Relaxed crystal structures

Ni4Pd (Immm), relaxed in r2SCAN:
{"group": "Immm", "cell": {"a": 2.568, "b": 3.489, "c": 12.851}, "sites": [["Ni", "4i", 0, 0, 0.2026], ["Ni", "4i", 0, 0, 0.3904], ["Pd", "2a", 0, 0, 0]]}

FeNi2Zn (I4/mmm), relaxed in r2SCAN:
{"group": "I4/mmm", "cell": {"a": 3.713, "c": 6.645}, "sites": [["Fe", "2a", 0, 0, 0], ["Zn", "2b", 0, 0, 0.5], ["Ni", "4d", 0, 0.5, 0.25]]}

TiNi2Cd3 (Fd-3m), relaxed in r2SCAN:
{"group": "Fd-3m", "origin": 2, "cell": {"a": 11.548}, "sites": [["Ti", "16c", 0, 0, 0], ["Ni", "32e", 0.2039, 0.2039, 0.2039], ["Cd", "48f", 0.4337, 0.125, 0.125]]}

NiCd2 (Fd-3m), relaxed in r2SCAN:
{"group": "Fd-3m", "origin": 2, "cell": {"a": 11.755}, "sites": [["Cd", "16c", 0, 0, 0], ["Ni", "32e", 0.2107, 0.2107, 0.2107], ["Cd", "48f", 0.4358, 0.125, 0.125]]}

MnNi2Ag3 (Fd-3m), relaxed in r2SCAN:
{"group": "Fd-3m", "origin": 2, "cell": {"a": 11.167}, "sites": [["Mn", "16c", 0, 0, 0], ["Ni", "32e", 0.205, 0.205, 0.205], ["Ag", "48f", 0.4363, 0.125, 0.125]]}

HfNi2Cd3 (Fd-3m), relaxed in r2SCAN:
{"group": "Fd-3m", "origin": 2, "cell": {"a": 11.807}, "sites": [["Hf", "16c", 0, 0, 0], ["Ni", "32e", 0.2071, 0.2071, 0.2071], ["Cd", "48f", 0.437, 0.125, 0.125]]}

ZrNi2Cd3 (Fd-3m), relaxed in r2SCAN:
{"group": "Fd-3m", "origin": 2, "cell": {"a": 11.858}, "sites": [["Zr", "16c", 0, 0, 0], ["Ni", "32e", 0.2072, 0.2072, 0.2072], ["Cd", "48f", 0.4376, 0.125, 0.125]]}

Ni2Cd3Si (Fd-3m), relaxed in r2SCAN:
{"group": "Fd-3m", "origin": 2, "cell": {"a": 11.322}, "sites": [["Si", "16c", 0, 0, 0], ["Ni", "32e", 0.2046, 0.2046, 0.2046], ["Cd", "48f", 0.4348, 0.125, 0.125]]}

TiNi2Hg3 (Fd-3m), relaxed in r2SCAN:
{"group": "Fd-3m", "origin": 2, "cell": {"a": 11.65}, "sites": [["Ti", "16c", 0, 0, 0], ["Ni", "32e", 0.2035, 0.2035, 0.2035], ["Hg", "48f", 0.4309, 0.125, 0.125]]}
